Relaxed crystal structures

Ti4AlC2 (Cmcm), relaxed in PBEsol:
{"group": "Cmcm", "cell": {"a": 3.132, "b": 10.458, "c": 11.053}, "sites": [["Ti", "4a", 0, 0, 0], ["Ti", "4c", 0, 0.4116, 0.25], ["Ti", "8f", 0, 0.2579, 0.602], ["Al", "4c", 0, 0.1109, 0.25], ["C", "8f", 0, 0.3658, 0.0594]]}
